Relaxed structures: Fm-3m SrS(100) on I41/amd Mg2NF(001)

1 cell of SrS(100) on 1 of Mg2NF(001), with [01-1] along [100]; the film is strained by −2.4% and −2.4% in the plane and +1.0% along its normal. The learned potential PET-MAD placed the film on the substrate, for up to three pairs of terminations. DFT then relaxed up to 6 Å on each side of the interface, with the rest of the substrate held and the rest of the film rigid, and the same atoms of each slab alone.

The interface (8 F, 16 Mg, 8 N, 6 S and 6 Sr atoms), relaxed in r2SCAN+rVV10:
44
Lattice="4.1561 0 0 0 4.1561 0 0 0 50.4" pbc="T T F"
Mg 2.074 2.078 7.397
F 4.154 2.078 7.459
N 2.074 0 7.728
Mg 4.153 4.154 7.985
Mg 2.076 4.155 9.824
N 4.155 0 10.2
F 2.077 2.076 10.257
Mg 4.154 2.077 10.589
Mg 0 0 12.332
F 2.078 0 12.7
N 0 2.078 12.7
Mg 2.078 2.078 13.069
Mg 0 2.078 14.828
F 0 0 15.197
N 2.078 2.078 15.197
Mg 2.078 0 15.566
Mg 2.078 2.078 17.325
N 2.078 0 17.694
F 0 2.078 17.694
Mg 0 0 18.062
Mg 2.078 0 19.821
N 0 0 20.19
F 2.078 2.078 20.19
Mg 0 2.078 20.559
Mg 0.002 0 22.362
N 0.004 2.078 22.651
F 2.08 0 22.829
Mg 2.082 2.078 23.003
F 0.002 4.155 24.703
Mg 0.001 2.078 24.803
N 2.086 2.078 25.205
Mg 2.044 4.156 25.291
S 0.133 4.155 27.811
Sr 2.199 2.077 27.897
S 2.217 2.076 30.912
Sr 0.139 4.154 30.892
Sr 2.219 2.075 33.928
S 0.141 4.153 33.928
S 2.219 2.075 36.97
Sr 0.141 4.153 36.97
S 0.145 0.002 39.996
Sr 2.223 2.079 40.014
Sr 0.146 0.001 42.983
S 2.224 2.08 43.026

The strained slab of Fm-3m SrS(100) alone (6 S and 6 Sr atoms), relaxed in r2SCAN+rVV10:
12
Lattice="4.1561 0 0 0 4.1561 0 0 0 28.8" pbc="T T F"
S 0.151 4.154 6.823
Sr 2.229 2.074 6.866
Sr 0.147 4.152 9.834
S 2.225 2.075 9.854
Sr 2.227 2.071 12.88
S 0.149 4.15 12.88
S 2.227 2.071 15.922
Sr 0.149 4.15 15.922
S 0.153 4.155 18.948
Sr 2.23 2.075 18.966
Sr 0.154 4.153 21.935
S 2.232 2.076 21.977
